Relaxed structures: amorphous SiO2/HfO2 with an oxide layer of 75% Nb and 25% Ce

Each slab has the added oxide between SiO2 below and HfO2 above. Learned potentials melted, quenched and relaxed it. DFT then relaxed only its middle, for up to 12 steps.

A slab (Ce2Hf24Nb6O115Si24), relaxed in r2SCAN:
171
Lattice="10.5 0 0 0 10.5 0 0 0 30" pbc="T T F"
O 3.78 10.468 5.296
O 1.109 0.936 5.375
O 9.047 0.356 5.585
O 6.567 9.819 5.555
O 8.426 7.992 5.713
Si 2.573 0.771 6.055
Si 8.095 9.594 6.087
Si 10.237 1.318 6.209
O 10.096 2.97 6.22
O 6.473 6.124 6.211
Si 5.128 10.182 6.22
O 3.135 2.263 6.394
O 8.878 5.301 6.459
Si 7.968 6.648 6.569
O 5.051 3.951 6.739
O 5.435 1.147 6.902
O 4.681 8.892 7.105
Si 4.541 2.48 7.19
Si 9.962 4.317 7.182
Si 5.628 5.337 7.362
O 0.673 5.413 7.461
O 2.347 10.496 7.491
O 8.275 9.634 7.699
O 10.433 0.871 7.764
O 2.32 7.533 7.88
O 4.578 6.407 7.97
O 7.896 7.128 8.138
Si 3.906 7.888 8.119
O 10.276 7.886 8.343
Si 0.96 6.769 8.355
Si 1.273 0.52 8.595
O 9.624 3.639 8.629
O 6.603 4.826 8.561
Si 8.754 8.41 8.651
O 4.354 2.448 8.796
O 1.835 1.929 9.209
O 4.103 8.456 9.609
Si 3.114 2.709 9.823
O 1.187 6.391 9.915
O 1.011 10.076 9.882
O 2.74 4.284 10.003
Si 6.643 4.452 10.115
Si 9.424 3.683 10.224
O 8.699 8.858 10.171
O 8.219 4.782 10.559
O 6.483 2.958 10.722
Si 1.577 5.104 10.789
O 5.428 5.235 10.829
O 0.3 4.116 10.889
O 6.779 7.383 10.902
O 8.934 2.318 10.97
Si 4.114 8.711 11.196
O 3.482 2.178 11.308
Si 8.156 8.033 11.425
O 5.321 9.771 11.493
Si 1.246 9.952 11.516
O 2.707 9.259 11.696
Si 5.757 6.473 11.796
Si 7.556 2.474 11.864
O 4.438 7.358 12.045
O 9.095 6.915 12.101
O 1.396 0.92 12.211
O 1.861 5.536 12.329
O 0.106 9.193 12.331
O 6.928 1.106 12.432
Si 2.596 1.893 12.644
O 7.744 9.11 12.58
Si 6.442 10.091 12.595
O 7.838 3.459 13.145
O 6.593 5.972 13.066
O 1.966 3.183 13.336
Nb 8.503 5.535 13.315
O 10.204 4.534 13.574
Si 1.33 4.636 13.6
O 3.612 1.299 13.762
O 5.845 9.875 14.086
Ce 9.689 9.103 14.372
O 8.883 0.647 14.48
O 8.663 6.482 14.753
Nb 5.06 0.888 14.896
O 1.817 5.19 15.046
Ce 8.868 2.499 15.294
O 6.362 2.103 15.392
O 1.096 9.16 15.366
O 0.4 1.846 15.826
O 10.026 4.394 16.423
O 9.402 8.733 16.398
O 4.646 0.529 16.563
Nb 1.093 5.077 16.84
O 0.94 6.964 17.052
O 7.922 2.951 17.247
Nb 0.67 8.89 17.173
O 7.339 0.13 17.317
O 2.082 3.373 17.308
O 2.165 10.478 17.354
Nb 1.096 1.558 17.49
Nb 6.304 1.728 17.515
O 10.271 0.087 17.947
O 5.009 3.061 17.945
O 2.028 5.337 18.829
O 10.416 2.349 18.883
O 1.94 8.584 18.941
O 5.172 0.846 19.004
O 7.291 8.432 19.018
O 9.829 8.397 19.021
Hf 8.396 10.138 19
Hf 3.352 3.63 19.098
O 7.334 5.17 19.051
O 9.859 5.219 19.077
O 4.48 8.552 19.122
O 7.592 1.641 19.249
O 2.459 1.696 19.175
O 4.503 5.366 19.166
Hf 8.549 3.516 19.299
Hf 3.341 10.298 19.304
Hf 8.455 6.823 19.512
Hf 3.245 6.954 19.537
Hf 5.921 5.079 20.603
Hf 0.666 5.174 20.616
Hf 5.911 8.616 20.611
Hf 0.595 8.725 20.611
Hf 6.054 1.538 20.7
Hf 0.814 1.75 20.661
O 1.866 3.548 20.726
O 1.843 10.38 20.744
O 7.095 3.41 20.822
O 7.112 10.254 20.772
O 4.551 3.29 20.874
O 7.01 6.843 20.946
O 1.764 6.924 20.898
O 9.81 10.46 20.856
O 9.787 3.396 21.06
O 4.475 6.931 21.134
O 9.724 6.896 21.102
O 4.5 10.353 21.111
O 0.387 1.64 22.725
O 5.64 1.64 22.731
O 0.39 5.136 22.724
O 5.639 5.141 22.732
O 0.389 8.637 22.725
O 5.642 8.637 22.73
O 3.114 1.642 22.927
O 8.36 1.641 22.919
O 3.112 5.143 22.926
O 8.362 5.143 22.918
O 3.112 8.644 22.927
O 8.364 8.641 22.919
Hf 4.228 3.394 23.216
Hf 9.476 3.392 23.205
Hf 4.226 6.894 23.218
Hf 9.478 6.892 23.206
Hf 4.228 10.393 23.218
Hf 9.477 10.393 23.207
Hf 1.641 1.641 24.311
Hf 6.894 1.639 24.313
Hf 1.64 5.139 24.312
Hf 6.895 5.142 24.313
Hf 1.639 8.64 24.313
Hf 6.896 8.638 24.313
O 0.347 3.392 24.68
O 2.788 3.392 24.739
O 5.6 3.394 24.688
O 8.041 3.392 24.732
O 0.346 6.891 24.68
O 2.786 6.892 24.741
O 5.6 6.896 24.687
O 8.043 6.89 24.736
O 0.348 10.391 24.68
O 2.788 10.392 24.742
O 5.602 10.39 24.688
O 8.043 10.39 24.735

A slab (Ce2Hf24Nb6O115Si24), relaxed in r2SCAN:
171
Lattice="10.5 0 0 0 10.5 0 0 0 30" pbc="T T F"
O 0.8 4.905 5.401
O 2.121 7.28 5.385
O 0.813 2.128 5.746
O 3.674 9.359 5.69
O 4.831 1.484 5.794
O 10.127 7.461 5.756
O 3.021 3.514 5.862
Si 0.868 6.426 5.968
O 6.137 9.443 6.025
Si 1.425 3.586 6.149
O 0.05 10.174 6.159
Si 4.831 10.38 6.268
Si 3.241 7.932 6.357
O 5.405 4.219 6.535
O 4.287 6.705 6.541
Si 4.372 2.923 6.55
Si 9.913 8.779 6.709
O 6.742 6.724 6.777
Si 0.687 0.964 6.896
O 8.355 8.876 6.939
Si 6.857 8.357 7.021
Si 5.452 5.758 7.148
O 2.126 0.716 7.639
O 1.055 6.288 7.587
O 1.073 3.748 7.725
O 2.691 8.242 7.874
O 4.603 10.493 7.861
O 10.264 1.556 8.12
O 4.023 2.496 8.093
O 0.096 8.623 8.172
Si 3.498 0.993 8.491
Si 1.317 7.613 8.477
O 6.269 8.581 8.507
O 5.309 5.519 8.755
Si 0.381 2.865 8.879
O 1.576 2.469 9.856
O 3.298 0.585 10.021
O 9.716 3.298 10.025
O 1.771 7.583 9.986
Si 6.078 8.819 10.097
Si 5.51 5.196 10.311
O 5.923 3.638 10.476
O 6.421 10.395 10.453
O 4.676 8.159 10.598
Si 2.281 1.492 10.907
O 7.419 8.279 10.946
O 4.059 5.444 11.005
O 6.635 5.99 11.169
Nb 3.088 7.022 11.263
O 7.658 1.889 11.414
O 9.189 10.47 11.364
Si 9.145 2.991 11.534
Si 7.591 0.174 11.565
O 1.29 0.565 11.743
O 3.238 2.51 11.685
Si 6.675 3.2 11.837
O 1.407 6.136 11.838
Si 7.656 7.018 11.941
O 8.031 4.092 12.03
O 0.393 8.668 12.019
O 9.254 6.658 12.124
Si 0.02 10.21 12.306
Si 0.298 7.115 12.499
O 10.009 2.468 12.736
O 5.521 3.062 12.957
O 3.273 7.57 12.997
O 7.106 10.266 13.039
Si 3.997 2.464 13.076
O 4.131 0.921 13.531
O 7.214 7.338 13.486
O 10.22 0.035 13.868
O 0.881 7.236 14.024
O 3.102 3.343 14.074
O 7.676 2.382 14.261
Si 2.365 7.837 14.411
O 2.528 9.468 14.369
Hf 9.555 1.775 14.737
Si 3.59 0.075 14.813
O 9.499 5.259 14.786
O 6.679 5.125 15.03
Ce 6.938 9.376 14.981
Nb 8.065 6.357 15.119
O 8.943 8.239 15.393
O 0.535 2.938 15.475
O 3.218 7.087 15.539
O 4.89 10.018 15.62
Hf 6.796 3.257 15.724
O 2.905 1.138 15.829
O 8.429 0.277 15.883
Nb 2.601 3.248 15.9
O 1.763 4.897 16.163
O 4.45 3.275 16.34
O 1.101 8.334 16.27
O 6.675 7.547 16.359
O 8.624 2.926 16.589
Hf 10.191 4.527 16.604
Nb 10.146 9.378 16.566
O 0.22 0.737 16.766
O 6.356 1.66 16.875
O 8.528 5.811 16.985
Hf 2.315 6.688 17.289
Ce 4.402 1.239 17.7
O 2.227 2.487 17.829
O 0.37 6.26 17.764
Hf 7.965 0.934 17.908
O 8.687 9.427 17.99
Hf 7.117 6.7 18.123
O 6.321 4.941 18.352
O 0.584 9.443 18.414
O 2.823 5.137 18.497
Nb 1.074 1.007 18.631
O 9.938 4.042 18.623
O 3.156 7.892 18.601
O 6.229 10.406 18.592
O 2.76 0.143 18.835
O 9.622 1.07 19.196
O 4.558 2.579 19.376
O 7.55 2.338 19.482
O 8.647 7.288 19.483
O 5.917 7.655 19.476
Hf 10.195 5.969 19.594
Hf 2.767 3.822 19.859
Hf 9.695 9.089 19.918
O 1.063 2.341 20.034
Hf 6.167 3.835 19.977
Hf 2.405 8.915 20.027
Nb 6.1 9.304 20.135
Hf 9.46 2.941 20.174
O 0.71 7.624 20.215
O 8.13 4.66 20.56
O 0.988 4.841 20.632
O 4.45 4.768 20.64
O 4.367 9.837 20.609
O 7.891 9.921 20.618
O 0.877 10.227 20.619
O 2.689 3.586 22.21
O 6.186 3.588 22.212
O 9.688 3.583 22.214
O 2.688 8.834 22.226
O 6.186 8.836 22.226
O 9.687 8.832 22.224
O 2.688 0.86 22.413
O 6.191 0.861 22.416
O 9.688 0.855 22.418
O 2.688 6.112 22.411
O 6.193 6.112 22.416
O 9.69 6.11 22.412
Hf 0.939 4.998 22.696
Hf 4.439 5 22.696
Hf 7.941 4.998 22.699
Hf 0.94 10.246 22.709
Hf 4.439 10.248 22.709
Hf 7.937 10.246 22.711
Hf 2.69 2.337 23.795
Hf 6.189 2.336 23.797
Hf 9.69 2.332 23.798
Hf 2.689 7.579 23.805
Hf 6.191 7.581 23.807
Hf 9.69 7.578 23.805
O 0.939 1.188 24.228
O 4.439 1.189 24.226
O 7.939 1.187 24.231
O 0.941 3.627 24.167
O 4.435 3.628 24.167
O 7.935 3.625 24.169
O 0.938 6.432 24.227
O 4.439 6.433 24.225
O 7.944 6.432 24.23
O 0.939 8.874 24.181
O 4.438 8.874 24.181
O 7.934 8.872 24.183

A slab (Ce2Hf24Nb6O115Si24), relaxed in r2SCAN:
171
Lattice="10.5 0 0 0 10.5 0 0 0 30" pbc="T T F"
O 8.537 1.519 5.42
O 7.318 6.586 5.522
O 7.627 9.33 5.456
O 8.149 4.062 5.695
O 9.685 7.836 5.652
O 0.241 3.421 5.762
O 1.026 5.926 5.926
Si 9.214 2.897 6.079
O 5.529 4.662 6.067
Si 8.112 7.9 6.086
Si 7.677 0.293 6.15
O 2.837 4.144 6.314
Si 7.079 5.138 6.256
Si 0.442 7.311 6.505
O 6.146 0.677 6.584
Si 1.261 4.443 6.564
O 1.574 8.473 6.77
Si 4.309 4.074 6.992
O 4.557 2.524 7.305
O 8.451 0.153 7.568
O 9.367 2.627 7.677
O 7.882 7.853 7.707
O 7.405 5.312 7.848
Si 5.653 1.527 7.903
O 10.353 6.924 7.955
O 3.285 7.091 8.068
O 0.984 4.418 8.183
Si 2.449 8.462 8.154
Si 8.473 1.536 8.437
O 4.376 4.827 8.427
O 7.002 2.208 8.507
O 3.362 9.729 8.502
Si 7.291 6.694 8.696
O 5.745 7.101 8.844
Si 4.351 6.326 9.003
O 5.127 0.787 9.231
O 1.401 8.584 9.341
Si 0.061 7.73 9.415
Si 0.632 4.782 9.719
Si 4.215 10.124 9.822
O 8.952 1.022 9.865
O 8.012 6.342 10.139
O 9.679 4.279 10.24
O 0.512 6.385 10.223
O 9.603 8.858 10.16
O 3.555 6.247 10.411
O 1.885 4.196 10.558
O 5.172 9.008 10.559
O 3.113 0.028 10.925
Si 9.462 10.382 10.871
Si 8.754 5.258 11.185
Si 2.863 5.162 11.422
O 0.277 0.629 11.508
O 1.462 8.588 12.015
O 7.818 4.249 12.056
O 5.323 6.723 12.106
Si 5.257 8.338 12.051
O 8.417 10.238 12.11
O 4.044 4.409 12.238
Si 2.609 9.735 12.242
O 9.587 6.038 12.349
O 1.972 5.828 12.607
O 3.883 8.891 12.794
Nb 0.505 7.234 12.925
Si 0.682 1.163 13.017
O 6.364 8.769 13.128
O 2.073 0.355 13.257
O 0.922 2.724 13.396
O 9.656 8.474 13.529
Si 7.452 3.975 13.626
Nb 4.921 5.517 13.599
Si 8.933 9.911 13.626
O 6.296 2.887 13.752
O 10.025 0.574 13.998
O 6.723 5.373 14.141
O 5.065 0.586 14.19
O 4.189 6.919 14.554
O 1.202 7.161 14.6
O 8.609 3.549 14.695
O 4.152 4.127 14.871
O 7.911 9.994 14.907
Ce 1.858 3.924 14.967
Ce 5.333 9.233 14.973
Hf 5.093 2.225 15.207
O 2.857 1.945 15.305
O 3.023 9.549 15.363
Nb 2.654 7.415 16.005
Si 2.868 0.49 16.109
O 2.412 5.59 16.301
O 6.642 1.771 16.579
Nb 8.793 3.176 16.582
O 0.03 3.995 16.587
O 4.357 0.761 16.772
O 9.343 1.237 16.911
O 4.261 7.871 16.942
Nb 8.177 10.105 16.852
O 6.514 9.116 17.015
O 1.612 0.534 17.099
O 1.432 8.277 17.061
O 7.529 4.195 17.348
O 9.249 8.778 17.342
Hf 5.68 1.231 18.385
O 4.509 3.026 18.422
Hf 0.544 1.323 18.504
O 1.739 3.017 18.547
O 6.863 6.434 18.541
Hf 5.471 7.994 18.582
O 7.551 0.214 18.741
O 9.605 2.971 18.707
O 9.54 6.344 18.667
Hf 0.39 8.05 18.694
O 4.399 6.178 18.829
O 1.539 6.343 18.814
O 4.728 9.921 18.889
Hf 0.584 4.608 18.964
Hf 5.887 4.574 18.973
O 10.363 10.027 19.189
O 6.792 2.662 19.397
O 2.091 1.009 19.922
O 2.072 8.427 19.933
Hf 3.243 2.891 20.045
Nb 8.216 6.61 19.954
O 7.272 8.324 19.966
Hf 3.025 6.477 20.229
Hf 8.65 9.887 20.244
Hf 3.352 9.967 20.321
Hf 8.459 3.061 20.375
O 2.175 4.607 20.4
O 7.429 4.902 20.37
O 4.568 1.266 20.594
O 4.716 4.45 20.634
O 9.929 4.591 20.642
O 9.661 8.049 20.585
O 4.507 8.085 20.604
O 9.338 1.249 20.722
O 6.351 2.918 22.237
O 6.349 6.423 22.239
O 6.349 9.929 22.235
O 1.104 2.913 22.258
O 1.102 6.418 22.26
O 1.103 9.92 22.259
O 3.822 2.921 22.441
O 9.076 2.915 22.445
O 3.82 6.422 22.437
O 9.077 6.419 22.448
O 3.82 9.922 22.439
O 9.076 9.918 22.443
Hf 4.939 1.172 22.72
Hf 10.194 1.167 22.74
Hf 4.938 4.672 22.72
Hf 10.191 4.667 22.742
Hf 4.937 8.173 22.718
Hf 10.192 8.17 22.742
Hf 2.358 2.918 23.839
Hf 7.599 2.916 23.826
Hf 2.358 6.419 23.84
Hf 7.599 6.42 23.826
Hf 2.358 9.919 23.84
Hf 7.599 9.92 23.824
O 1.063 1.171 24.217
O 6.307 1.176 24.196
O 1.061 4.669 24.216
O 6.306 4.673 24.194
O 1.062 8.171 24.217
O 6.307 8.179 24.189
O 3.507 1.168 24.257
O 8.749 1.166 24.258
O 3.506 4.671 24.255
O 8.745 4.666 24.258
O 3.507 8.169 24.256
O 8.747 8.17 24.259

A slab (Ce2Hf24Nb6O115Si24), relaxed in r2SCAN:
171
Lattice="10.5 0 0 0 10.5 0 0 0 30" pbc="T T F"
O 0.289 7.352 5.412
O 8.168 8.371 5.411
O 5.524 9.154 5.542
O 7.539 0.433 5.571
O 8.546 5.795 5.62
O 2.95 8.216 5.617
O 7.878 3.098 5.946
Si 9.219 7.242 5.945
Si 7.068 9.426 6.013
O 3.415 0.221 6.273
O 9.895 1.526 6.34
O 10.325 4.081 6.317
Si 1.636 7.568 6.339
Si 4.06 9.236 6.272
Si 8.265 1.59 6.448
Si 8.732 4.411 6.439
O 1.94 2.366 6.466
Si 0.412 2.685 6.882
O 2.099 6.208 7.112
Si 2.875 1.327 7.317
O 1.203 8.597 7.529
O 9.375 7.399 7.563
O 7.112 9.356 7.645
O 4.313 8.902 7.823
O 7.849 1.303 8.027
O 4.19 2.051 7.963
O 8.316 4.594 7.983
Si 10.303 8.498 8.326
O 9.588 9.929 8.276
O 1.874 0.763 8.507
O 0.317 2.795 8.511
O 5.764 4.244 8.512
O 3.12 4.274 8.537
Si 2.657 5.803 8.586
Si 8.041 10.284 8.612
Si 4.426 3.384 8.865
O 3.954 6.67 9.042
Si 7.218 4.516 9.154
Si 4.081 8.254 9.244
Si 1.027 1.727 9.534
O 1.556 6.029 9.741
O 10.467 8.14 9.87
O 7.362 5.923 9.969
O 2.799 8.926 10.046
O 7.648 9.977 10.152
O 7.441 3.348 10.257
O 4.548 2.986 10.423
O 5.124 8.786 10.404
O 10.494 0.939 10.49
O 2.05 2.423 10.581
Si 0.603 6.91 10.692
O 9.865 5.95 11.072
Si 3.846 9.505 11.189
O 3.875 0.591 11.287
Si 3.47 2.167 11.32
Si 8.287 6.199 11.274
O 8.04 7.734 11.724
Si 7.817 9.356 11.661
Si 7.682 3.304 11.849
Si 9.906 1.063 12.011
O 9.023 2.42 12.039
O 1.27 7.508 12.022
O 7.936 4.942 12.314
O 9.062 10.191 12.284
O 3.552 8.801 12.605
O 6.584 9.614 12.703
O 3.503 2.701 12.827
O 6.623 2.876 12.966
O 0.525 1.108 13.172
Si 2.22 8.061 13.203
O 2.667 6.72 13.992
O 0.132 4.366 14.126
O 1.544 9.122 14.187
O 4.682 0.446 14.324
O 5.634 4.916 14.382
Nb 5.834 9.576 14.468
Ce 4.608 2.724 14.615
Ce 7.797 4.226 14.737
O 5.321 7.742 14.679
Hf 0.961 0.321 14.903
O 8.923 2.402 14.855
Nb 1.185 5.491 14.932
O 10.396 6.959 14.979
O 3.045 4.603 15.083
Nb 4.384 6.056 15.233
O 7.198 10.302 15.538
O 2.45 1.431 15.679
O 6.542 2.608 15.693
O 9.832 0.287 16.002
Nb 8.263 1.372 16.2
O 3.246 7.338 16.445
O 8.338 5.166 16.584
O 7.952 7.975 16.701
O 5.064 9.52 16.688
O 0.809 5.472 16.803
Hf 9.562 6.851 16.769
O 4.907 5.468 16.88
O 1.791 9.513 17.102
Si 2.52 2.103 17.165
O 3.874 3.016 17.163
O 1.196 2.957 17.418
Nb 3.557 8.753 17.447
O 8.492 2.595 17.587
Hf 6.814 9.008 17.875
O 10.345 8.139 18.284
O 6.88 0.433 18.35
O 2.667 0.971 18.378
Hf 4.359 4.429 18.612
Hf 1.054 4.538 18.648
O 2.764 5.838 18.647
O 10.027 0.324 18.697
O 9.67 5.77 18.662
O 5.329 7.904 18.723
Hf 8.26 4.228 18.765
O 6.366 5.051 18.947
Nb 0.935 9.654 18.891
O 2.896 8.771 19.287
O 10.12 3.453 19.604
O 2.589 3.556 19.646
O 7.821 8.065 19.574
O 4.932 2.731 19.677
Hf 6.371 1.336 20.086
O 7.784 2.79 20.105
Hf 6.34 6.699 20.126
Hf 9.668 7.178 20.143
Hf 9.623 1.609 20.205
Hf 3.089 1.715 20.213
Hf 2.6 7 20.255
O 0.81 8.431 20.487
O 1.147 0.671 20.592
O 0.966 5.825 20.589
O 4.448 5.936 20.624
O 4.593 0.401 20.7
O 8.125 5.739 20.69
O 8.099 0.361 20.762
O 2.8 1.661 22.322
O 6.296 1.658 22.32
O 9.8 1.656 22.32
O 2.792 6.91 22.316
O 6.299 6.907 22.318
O 9.802 6.907 22.318
O 2.798 4.383 22.511
O 6.3 4.381 22.512
O 9.799 4.378 22.507
O 2.799 9.635 22.512
O 6.299 9.631 22.51
O 9.799 9.631 22.509
Hf 8.05 0.249 22.802
Hf 1.05 0.251 22.803
Hf 4.55 0.252 22.804
Hf 1.048 5.501 22.8
Hf 4.549 5.499 22.799
Hf 8.051 5.498 22.8
Hf 2.798 2.916 23.904
Hf 6.299 2.914 23.903
Hf 9.799 2.914 23.902
Hf 2.797 8.164 23.9
Hf 6.298 8.164 23.9
Hf 9.799 8.163 23.901
O 1.049 1.623 24.275
O 4.55 1.624 24.276
O 8.048 1.622 24.272
O 1.047 4.065 24.329
O 4.548 4.066 24.329
O 8.05 4.065 24.33
O 1.048 6.872 24.274
O 4.545 6.874 24.267
O 8.051 6.872 24.27
O 1.048 9.315 24.33
O 4.549 9.314 24.329
O 8.048 9.313 24.329

A slab (Ce2Hf24Nb6O115Si24), relaxed in r2SCAN:
171
Lattice="10.5 0 0 0 10.5 0 0 0 30" pbc="T T F"
O 8.62 4.161 5.346
O 5.714 4.137 5.539
O 0.747 5.16 5.504
O 2.702 7.331 5.632
O 5.277 7.773 5.818
O 3.892 2.138 5.966
Si 7.195 4.681 6.017
O 7.341 6.293 5.956
O 3.81 9.864 6.144
Si 10.064 4.243 6.166
Si 2.022 5.938 6.221
O 3.202 4.806 6.255
Si 4.367 3.67 6.389
Si 3.845 8.242 6.386
O 0.061 2.708 6.515
O 7.486 8.92 6.604
Si 6.628 7.547 6.672
O 9.301 0.423 6.785
Si 3.911 0.792 6.924
Si 8.727 9.537 7.436
O 9.757 8.275 7.518
Si 9.943 1.676 7.639
O 7.202 4.192 7.555
O 9.688 4.899 7.617
O 1.394 6.51 7.604
O 2.667 0.768 7.935
O 5.21 1.019 7.92
O 4.679 3.568 7.978
O 3.847 7.892 7.99
O 6.277 7.185 8.239
Si 0.535 7.675 8.324
Si 8.517 4.153 8.474
O 8.979 2.593 8.591
O 1.433 8.998 8.568
O 0.371 0.977 8.771
Si 5.148 2.332 8.907
O 8.257 10.079 8.886
Si 1.675 0.043 8.972
Si 4.896 7.31 9.097
O 8.332 5.102 9.713
O 4.091 6.034 9.709
O 6.432 2.777 9.799
O 0.015 7.136 9.773
O 2.238 4.008 10.03
O 4.051 2.077 10.075
O 5.357 8.155 10.355
Si 8.334 10.195 10.532
O 2.244 10.491 10.458
Si 3.003 5.329 10.662
Si 3.147 3.016 11.008
O 7.697 1.064 11.117
O 9.842 10.151 11.116
O 7.623 8.909 11.246
Si 6.937 2.462 11.337
Si 8.274 5.231 11.285
O 1.909 6.299 11.337
Si 0.355 6.793 11.319
Si 6.46 7.837 11.502
O 7.132 6.341 11.606
O 3.836 4.349 11.731
O 7.914 3.725 11.796
O 9.75 5.668 11.849
Si 2.456 0.434 11.991
O 2.388 2.066 12.053
O 0.202 8.032 12.312
O 5.873 2.446 12.518
O 3.869 10.4 12.517
Si 10.389 9.594 12.557
O 5.499 7.912 12.779
O 1.276 10.348 12.889
O 6.726 10.1 13.742
O 9.411 9.841 13.784
O 4.057 6.051 14.045
Nb 4.99 10.172 14.017
Ce 5.822 3.935 14.232
O 1.169 6.053 14.227
Si 5.122 7.253 14.217
O 7.775 3.936 14.798
Ce 9.838 4.953 14.829
O 6.436 6.516 14.75
O 4.501 8.548 14.942
O 3.813 3.655 14.969
Nb 2.592 5.235 15.13
O 4.756 1.081 15.159
O 8.998 6.899 15.287
Nb 8.304 10.146 15.336
O 1.177 3.893 15.451
O 7.554 1.252 15.63
O 2.354 1.292 16.013
O 9.776 2.398 16.129
O 7.155 8.833 16.224
O 5.881 3.182 16.424
Nb 4.15 2.239 16.642
Nb 7.635 7.013 16.55
O 9.493 10.17 16.692
Nb 1.02 2.29 16.821
Hf 7.926 2.972 16.814
O 2.71 5.873 16.804
O 9.171 4.815 16.9
O 6.256 5.893 17.206
O 2.658 3.252 17.395
O 4.691 1.216 18.058
O 7.808 1.505 18.338
O 8.443 6.9 18.284
O 0.705 1.261 18.387
O 4.83 9.055 18.542
O 0.629 3.756 18.55
O 0.526 8.993 18.611
O 4.479 3.789 18.741
O 7.73 4.059 18.745
Hf 2.578 4.916 18.707
O 7.876 9.389 18.814
Hf 9.685 10.39 18.799
Hf 6.168 10.433 18.938
Hf 9.675 5.249 18.992
Hf 5.875 5.199 19.073
O 1.062 6.209 19.108
O 3.993 6.24 19.332
Hf 0.862 2.445 20.213
Hf 7.84 2.593 20.218
O 6.291 6.779 20.226
Hf 0.783 7.929 20.188
Hf 7.963 7.925 20.244
Hf 4.47 8.021 20.152
O 2.615 1.45 20.299
O 6.055 1.408 20.343
O 9.567 1.399 20.329
Hf 4.278 2.47 20.288
O 9.522 6.653 20.494
O 2.532 3.99 20.599
O 9.579 3.952 20.634
O 2.623 8.698 20.649
O 6.144 3.945 20.742
O 9.63 9.236 20.708
O 6.143 9.285 20.722
O 0.858 2.774 22.346
O 4.356 2.78 22.344
O 7.865 2.774 22.346
O 0.861 8.024 22.354
O 4.36 8.028 22.351
O 7.869 8.023 22.355
O 7.861 0.05 22.548
O 0.857 0.052 22.549
O 4.358 0.054 22.543
O 0.859 5.302 22.547
O 4.361 5.306 22.539
O 7.862 5.303 22.543
Hf 2.61 4.192 22.827
Hf 6.11 4.193 22.827
Hf 9.611 4.189 22.832
Hf 2.607 9.44 22.836
Hf 6.109 9.441 22.835
Hf 9.611 9.438 22.84
Hf 0.858 1.529 23.934
Hf 4.357 1.53 23.928
Hf 7.859 1.527 23.932
Hf 0.861 6.775 23.938
Hf 4.362 6.776 23.933
Hf 7.863 6.774 23.937
O 2.607 2.824 24.302
O 6.107 2.823 24.298
O 9.608 2.823 24.307
O 2.609 8.072 24.31
O 6.112 8.072 24.307
O 9.614 8.07 24.317
O 2.609 0.384 24.358
O 6.107 0.383 24.356
O 9.607 0.381 24.362
O 2.614 5.629 24.355
O 6.111 5.63 24.355
O 9.61 5.628 24.36
